Relaxed crystal structures

SiP2O7 (P21/c), relaxed in r2SCAN+rVV10:
{"group": "P2_1/c", "cell": {"a": 4.695, "b": 11.954, "c": 9.019, "beta": 122.54}, "sites": [["Si", "4e", 0.0646, 0.1507, 0.3477], ["P", "4e", 0.336, 0.6954, 0.5528], ["P", "4e", 0.5024, 0.5176, 0.8046], ["O", "4e", 0.0457, 0.7341, 0.5681], ["O", "4e", 0.1728, 0.0356, 0.2617], ["O", "4e", 0.2199, 0.5669, 0.1356], ["O", "4e", 0.2544, 0.6867, 0.3673], ["O", "4e", 0.3451, 0.2378, 0.332], ["O", "4e", 0.3915, 0.1126, 0.5645], ["O", "4e", 0.4214, 0.5699, 0.6247]]}

NaSc3(H2PO3)6(HPO3)2 (P-1), relaxed in r2SCAN+rVV10:
{"group": "P-1", "cell": {"a": 7.196, "b": 9.617, "c": 9.552, "alpha": 115.27, "beta": 100.74, "gamma": 101.84}, "sites": [["Na", "1a", 0, 0, 0], ["Sc", "1g", 0, 0.5, 0.5], ["Sc", "2i", 0.4957, 0.7646, 0.222], ["H", "2i", 0.016, 0.4366, 0.8785], ["H", "2i", 0.0323, 0.9188, 0.3912], ["H", "2i", 0.143, 0.2015, 0.338], ["H", "2i", 0.2407, 0.2882, -0.0086], ["H", "2i", 0.2649, 0.782, 0.9395], ["H", "2i", 0.4928, 0.407, 0.3159], ["H", "2i", 0.5188, 0.866, 0.8126], ["P", "2i", 0.1946, 0.4694, 0.8429], ["P", "2i", 0.203, 0.9991, 0.3724], ["P", "2i", 0.308, 0.4189, 0.2544], ["P", "2i", 0.327, 0.8775, 0.7769], ["O", "2i", 0.126, 0.0851, 0.2745], ["O", "2i", 0.1452, 0.4524, 0.6741], ["O", "2i", 0.1809, 0.3992, 0.3587], ["O", "2i", 0.2022, 0.7342, 0.6136], ["O", "2i", 0.207, 0.266, 0.0785], ["O", "2i", 0.2454, 0.8729, 0.9183], ["O", "2i", 0.2761, 0.8724, 0.2615], ["O", "2i", 0.2909, 0.3454, 0.8559], ["O", "2i", 0.3241, 0.6443, 0.971], ["O", "2i", 0.3394, 0.5709, 0.2408], ["O", "2i", 0.3405, 0.0424, 0.7934], ["O", "2i", 0.3475, 0.1272, 0.535]]}

Li3Bi5(PO4)6 (P1), relaxed in r2SCAN+rVV10:
{"group": "P1", "cell": {"a": 8.508, "b": 8.666, "c": 8.691, "alpha": 108.31, "beta": 110.02, "gamma": 109.04}, "sites": [["Li", "1a", 0, 0, 0], ["Li", "1a", 0.1796, 0.7694, 0.9344], ["Li", "1a", 0.4837, 0.3213, 0.7036], ["Bi", "1a", 0.0054, 0.0522, 0.5817], ["Bi", "1a", 0.3317, 0.5295, 0.2088], ["Bi", "1a", 0.4957, 0.8882, 0.734], ["Bi", "1a", 0.6295, 0.1952, 0.3754], ["Bi", "1a", 0.8423, 0.5424, 0.208], ["P", "1a", 0.1224, 0.4187, 0.4775], ["P", "1a", 0.238, 0.9158, 0.3413], ["P", "1a", 0.368, 0.1677, 0.9681], ["P", "1a", 0.6161, 0.7966, 0.102], ["P", "1a", 0.7462, 0.658, 0.5948], ["P", "1a", 0.8616, 0.286, 0.8443], ["O", "1a", 0.066, 0.4519, 0.9785], ["O", "1a", 0.0782, 0.8895, 0.397], ["O", "1a", 0.154, 0.3913, 0.3094], ["O", "1a", 0.1561, 0.2807, 0.543], ["O", "1a", 0.1654, 0.9005, 0.1508], ["O", "1a", 0.2247, 0.1946, 0.0266], ["O", "1a", 0.2539, 0.6164, 0.6419], ["O", "1a", 0.281, 0.7572, 0.3538], ["O", "1a", 0.337, 0.1937, 0.7954], ["O", "1a", 0.3566, 0.9788, 0.9296], ["O", "1a", 0.4131, 0.7358, 0.0696], ["O", "1a", 0.4209, 0.1007, 0.4914], ["O", "1a", 0.5716, 0.3186, 0.1387], ["O", "1a", 0.5882, 0.7168, 0.5727], ["O", "1a", 0.6523, 0.6295, 0.0717], ["O", "1a", 0.6586, 0.8688, 0.9718], ["O", "1a", 0.6428, 0.4498, 0.5421], ["O", "1a", 0.7225, 0.3498, 0.8759], ["O", "1a", 0.7553, 0.9612, 0.3049], ["O", "1a", 0.7973, 0.6818, 0.4446], ["O", "1a", 0.833, 0.2361, 0.6434], ["O", "1a", 0.835, 0.113, 0.8668], ["O", "1a", 0.9124, 0.381, 0.4074], ["O", "1a", 0.922, 0.7751, 0.7841]]}
